Relaxed structures from a DFT study of MoO2(CH3)Cl adsorbed on Mo(321)

They can include metastable forms and reference structures, such as a clean host or a free molecule. Learned potentials proposed many of the starting structures, and made any amorphous part.

A slab (CClH3Mo67O2), relaxed in rev-vdW-DF2 with the first 30 atoms held:
74
Lattice="9.9571 0 0 -1.9914 11.1768 0 0 0 25" pbc="T T F"
Mo 0 0 6
Mo 7.966 1.863 6
Mo 5.974 3.726 6
Mo 3.983 5.588 6
Mo 1.991 7.451 6
Mo 0 9.314 6
Mo 2.987 0.532 6.841
Mo 0.996 2.395 6.841
Mo 8.961 4.258 6.841
Mo 6.97 6.121 6.841
Mo 4.978 7.983 6.841
Mo 2.987 9.846 6.841
Mo 5.974 1.065 7.683
Mo 3.983 2.927 7.683
Mo 1.991 4.79 7.683
Mo 0 6.653 7.683
Mo 7.966 8.516 7.683
Mo 5.974 10.379 7.683
Mo 8.961 1.597 8.525
Mo 6.97 3.46 8.525
Mo 4.978 5.322 8.525
Mo 2.987 7.185 8.525
Mo 0.996 9.048 8.525
Mo -0.996 10.911 8.525
Mo 3.983 0.266 9.366
Mo 1.991 2.129 9.366
Mo 0 3.992 9.366
Mo 7.966 5.854 9.366
Mo 5.974 7.717 9.366
Mo 3.983 9.58 9.366
Mo 6.989 0.795 10.216
Mo 4.992 2.659 10.214
Mo 3.011 4.519 10.22
Mo 1.005 6.386 10.186
Mo -0.974 8.259 10.215
Mo 6.989 10.116 10.205
Mo 4.02 6.905 11.048
Mo 0.047 1.308 11.071
Mo 8.006 3.176 11.059
Mo 6.002 5.039 11.074
Mo 2.041 8.741 11.077
Mo 0.057 10.617 11.074
Mo 3.024 1.858 11.934
Mo 1.011 3.727 11.889
Mo -0.988 5.594 11.853
Mo 7.017 7.455 11.891
Mo 5.012 9.289 11.92
Mo 3.014 11.127 11.925
Mo 6.024 2.351 12.746
Mo 1.99 6.102 12.744
Mo 0.001 7.96 12.747
Mo 7.986 0.506 12.76
Mo 4.058 4.254 12.831
Mo 7.984 9.862 12.757
Mo 0.973 1.078 13.491
Mo 8.93 2.957 13.468
Mo 7.029 4.795 13.465
Mo 5.023 6.704 13.539
Mo 0.989 10.409 13.485
Mo 2.956 8.432 13.651
Mo 8.015 7.182 14.213
Mo 5.987 9.092 14.235
Mo 3.942 10.903 14.228
Mo 4.038 1.66 14.261
Mo 1.824 3.468 14.272
Mo -0.046 5.372 14.368
O 3.748 3.641 14.937
Mo 2.976 5.741 15.123
H 2.28 8.754 15.534
O 1.244 4.864 15.772
C 2.291 7.66 15.922
Cl 5.253 6.168 15.967
H 1.234 7.54 16.216
H 2.914 7.766 16.831

A slab (CClH3Mo67O2), relaxed in rev-vdW-DF2 with the first 30 atoms held:
74
Lattice="9.9571 0 0 -1.9914 11.1768 0 0 0 25" pbc="T T F"
Mo 0 0 6
Mo 7.966 1.863 6
Mo 5.974 3.726 6
Mo 3.983 5.588 6
Mo 1.991 7.451 6
Mo 0 9.314 6
Mo 2.987 0.532 6.841
Mo 0.996 2.395 6.841
Mo 8.961 4.258 6.841
Mo 6.97 6.121 6.841
Mo 4.978 7.983 6.841
Mo 2.987 9.846 6.841
Mo 5.974 1.065 7.683
Mo 3.983 2.927 7.683
Mo 1.991 4.79 7.683
Mo 0 6.653 7.683
Mo 7.966 8.516 7.683
Mo 5.974 10.379 7.683
Mo 8.961 1.597 8.525
Mo 6.97 3.46 8.525
Mo 4.978 5.322 8.525
Mo 2.987 7.185 8.525
Mo 0.996 9.048 8.525
Mo -0.996 10.911 8.525
Mo 3.983 0.266 9.366
Mo 1.991 2.129 9.366
Mo 0 3.992 9.366
Mo 7.966 5.854 9.366
Mo 5.974 7.717 9.366
Mo 3.983 9.58 9.366
Mo 6.989 0.797 10.214
Mo 4.993 2.656 10.209
Mo 3.009 4.518 10.219
Mo 1.004 6.386 10.19
Mo -0.972 8.257 10.215
Mo 6.989 10.117 10.202
Mo 4.018 6.908 11.044
Mo 0.045 1.31 11.071
Mo 8.001 3.186 11.067
Mo 6.004 5.035 11.079
Mo 2.043 8.739 11.079
Mo 0.057 10.614 11.073
Mo 3.02 1.851 11.931
Mo 1.005 3.727 11.888
Mo -0.991 5.597 11.863
Mo 7.024 7.455 11.888
Mo 5.012 9.295 11.916
Mo 3.016 11.123 11.925
Mo 6.02 2.353 12.747
Mo 1.996 6.101 12.746
Mo 7.99 0.517 12.757
Mo 4.045 4.234 12.792
Mo 0.015 7.965 12.758
Mo 7.989 9.858 12.75
Mo 0.97 1.075 13.487
Mo 8.924 2.974 13.476
Mo 6.999 4.791 13.511
Mo 5.022 6.721 13.508
Mo 0.996 10.396 13.488
Mo 2.983 8.423 13.673
Mo 8.011 7.195 14.212
Mo 5.992 9.117 14.227
Mo 3.951 10.904 14.231
Mo 4.039 1.647 14.254
Mo 1.813 3.466 14.268
Mo -0.034 5.38 14.372
O 3.737 3.604 14.94
Mo 3.067 5.684 15.103
H 2.463 8.714 15.624
O 1.282 4.909 15.761
Cl 5.519 5.817 15.778
C 2.469 7.61 15.97
H 1.436 7.489 16.334
H 3.159 7.67 16.835

A slab (CClH3Mo67O2), relaxed in rev-vdW-DF2 with the first 30 atoms held:
74
Lattice="9.9571 0 0 -1.9914 11.1768 0 0 0 25" pbc="T T F"
Mo 0 0 6
Mo 7.966 1.863 6
Mo 5.974 3.726 6
Mo 3.983 5.588 6
Mo 1.991 7.451 6
Mo 0 9.314 6
Mo 2.987 0.532 6.841
Mo 0.996 2.395 6.841
Mo 8.961 4.258 6.841
Mo 6.97 6.121 6.841
Mo 4.978 7.983 6.841
Mo 2.987 9.846 6.841
Mo 5.974 1.065 7.683
Mo 3.983 2.927 7.683
Mo 1.991 4.79 7.683
Mo 0 6.653 7.683
Mo 7.966 8.516 7.683
Mo 5.974 10.379 7.683
Mo 8.961 1.597 8.525
Mo 6.97 3.46 8.525
Mo 4.978 5.322 8.525
Mo 2.987 7.185 8.525
Mo 0.996 9.048 8.525
Mo -0.996 10.911 8.525
Mo 3.983 0.266 9.366
Mo 1.991 2.129 9.366
Mo 0 3.992 9.366
Mo 7.966 5.854 9.366
Mo 5.974 7.717 9.366
Mo 3.983 9.58 9.366
Mo 6.988 0.775 10.196
Mo 4.991 2.661 10.21
Mo 2.993 4.529 10.196
Mo 1.02 6.396 10.218
Mo -0.975 8.254 10.208
Mo 6.99 10.108 10.219
Mo 6.004 5.059 11.042
Mo 0.027 1.321 11.064
Mo 8.001 3.178 11.066
Mo 4.035 6.877 11.082
Mo 2.048 8.753 11.082
Mo 0.046 10.621 11.075
Mo 2.978 1.863 11.873
Mo 1 3.734 11.857
Mo -0.942 5.589 11.892
Mo 6.999 7.426 11.925
Mo 4.999 9.267 11.944
Mo 3.011 11.168 11.934
Mo 5.992 2.383 12.66
Mo 7.968 0.522 12.762
Mo 3.985 4.229 12.755
Mo 2.013 6.102 12.773
Mo 0.023 7.998 12.754
Mo 7.977 9.842 12.761
Mo 0.973 1.119 13.47
Mo 8.974 2.913 13.516
Mo 6.98 4.813 13.513
Mo 2.991 8.53 13.487
Mo 0.976 10.386 13.486
Mo 4.985 6.537 13.685
Mo 0.025 5.332 14.2
Mo 7.975 7.252 14.225
Mo 5.955 9.037 14.23
Mo 3.849 1.587 14.301
Mo 4.018 11.067 14.322
Mo 1.98 3.503 14.36
Mo 5.169 3.668 15.158
O 5.53 1.511 15.441
O 3.282 3.046 15.742
Cl 7.635 3.732 15.688
H 4.625 6.751 15.686
C 4.592 5.638 15.986
H 3.566 5.525 16.368
H 5.303 5.648 16.838

A slab (CClH3Mo67O2), relaxed in rev-vdW-DF2 with the first 30 atoms held:
74
Lattice="9.9571 0 0 -1.9914 11.1768 0 0 0 25" pbc="T T F"
Mo 0 0 6
Mo 7.966 1.863 6
Mo 5.974 3.726 6
Mo 3.983 5.588 6
Mo 1.991 7.451 6
Mo 0 9.314 6
Mo 2.987 0.532 6.841
Mo 0.996 2.395 6.841
Mo 8.961 4.258 6.841
Mo 6.97 6.121 6.841
Mo 4.978 7.983 6.841
Mo 2.987 9.846 6.841
Mo 5.974 1.065 7.683
Mo 3.983 2.927 7.683
Mo 1.991 4.79 7.683
Mo 0 6.653 7.683
Mo 7.966 8.516 7.683
Mo 5.974 10.379 7.683
Mo 8.961 1.597 8.525
Mo 6.97 3.46 8.525
Mo 4.978 5.322 8.525
Mo 2.987 7.185 8.525
Mo 0.996 9.048 8.525
Mo -0.996 10.911 8.525
Mo 3.983 0.266 9.366
Mo 1.991 2.129 9.366
Mo 0 3.992 9.366
Mo 7.966 5.854 9.366
Mo 5.974 7.717 9.366
Mo 3.983 9.58 9.366
Mo 6.995 0.793 10.222
Mo 5.003 2.654 10.212
Mo 3.012 4.527 10.211
Mo 1.013 6.377 10.203
Mo -0.981 8.241 10.192
Mo 6.984 10.11 10.225
Mo 0.035 1.306 11.063
Mo 8.017 3.162 11.066
Mo 6.013 5.028 11.072
Mo 4.011 6.923 11.086
Mo 2.031 8.774 11.078
Mo 0.035 10.615 11.054
Mo 3.03 1.848 11.897
Mo 1.036 3.701 11.895
Mo -0.983 5.556 11.904
Mo 6.965 7.436 11.879
Mo 4.993 9.308 11.894
Mo 3.035 11.146 11.915
Mo 4.006 4.256 12.747
Mo 2.018 6.104 12.742
Mo -0.001 7.962 12.707
Mo 7.95 9.805 12.723
Mo 7.989 0.499 12.782
Mo 6.001 2.387 12.773
Mo 1 1.131 13.497
Mo 8.974 2.934 13.502
Mo 6.957 4.749 13.48
Mo 5.003 6.729 13.485
Mo 0.938 10.408 13.536
Mo 2.949 8.521 13.669
Mo 3.959 1.639 14.206
Mo 1.986 3.507 14.236
Mo 3.998 10.884 14.216
Mo 0.028 5.327 14.281
Mo 7.887 7.092 14.312
Mo 6.019 9.081 14.343
Mo -0.159 8.662 15.199
O 7.736 8.829 15.444
C 0.004 11.092 15.508
H 1.08 0.59 15.562
O -0.484 6.686 15.63
H 2.767 0.425 16.129
Cl 2.138 8.361 16.061
H -0.381 10.332 16.278

A slab (CClH3Mo67O2), relaxed in rev-vdW-DF2 with the first 30 atoms held:
74
Lattice="9.9571 0 0 -1.9914 11.1768 0 0 0 25" pbc="T T F"
Mo 0 0 6
Mo 7.966 1.863 6
Mo 5.974 3.726 6
Mo 3.983 5.588 6
Mo 1.991 7.451 6
Mo 0 9.314 6
Mo 2.987 0.532 6.841
Mo 0.996 2.395 6.841
Mo 8.961 4.258 6.841
Mo 6.97 6.121 6.841
Mo 4.978 7.983 6.841
Mo 2.987 9.846 6.841
Mo 5.974 1.065 7.683
Mo 3.983 2.927 7.683
Mo 1.991 4.79 7.683
Mo 0 6.653 7.683
Mo 7.966 8.516 7.683
Mo 5.974 10.379 7.683
Mo 8.961 1.597 8.525
Mo 6.97 3.46 8.525
Mo 4.978 5.322 8.525
Mo 2.987 7.185 8.525
Mo 0.996 9.048 8.525
Mo -0.996 10.911 8.525
Mo 3.983 0.266 9.366
Mo 1.991 2.129 9.366
Mo 0 3.992 9.366
Mo 7.966 5.854 9.366
Mo 5.974 7.717 9.366
Mo 3.983 9.58 9.366
Mo 6.988 0.8 10.203
Mo 4.995 2.656 10.214
Mo 3.001 4.524 10.216
Mo 1.02 6.383 10.222
Mo -0.982 8.248 10.187
Mo 6.992 10.119 10.214
Mo 0.058 1.301 11.071
Mo 8.011 3.17 11.066
Mo 6.013 5.036 11.052
Mo 4.006 6.91 11.08
Mo 2.034 8.765 11.07
Mo 0.052 10.606 11.077
Mo 3.015 1.817 11.926
Mo 1.033 3.718 11.931
Mo -0.983 5.586 11.885
Mo 6.98 7.455 11.852
Mo 5.026 9.318 11.895
Mo 3.025 11.148 11.924
Mo 7.99 0.552 12.747
Mo 4.03 4.219 12.745
Mo 0.001 7.955 12.741
Mo 7.977 9.814 12.742
Mo 5.987 2.37 12.753
Mo 2.069 6.117 12.837
Mo 5.046 6.669 13.444
Mo 0.992 1.095 13.488
Mo 8.933 2.932 13.489
Mo 6.934 4.808 13.461
Mo 3.025 8.559 13.608
Mo 0.962 10.343 13.632
Mo 3.947 1.607 14.234
Mo 6.033 9.054 14.216
Mo 4.022 10.962 14.224
Mo 2.034 3.525 14.258
Mo -0.184 5.305 14.265
Mo 7.903 7.225 14.365
O 1.738 5.543 14.951
Mo 0.977 7.538 15.128
H 3.804 8.651 15.578
O -0.788 6.658 15.769
C 2.955 7.972 15.944
Cl 0.223 9.72 15.963
H 3.442 7.028 16.236
H 2.621 8.523 16.843
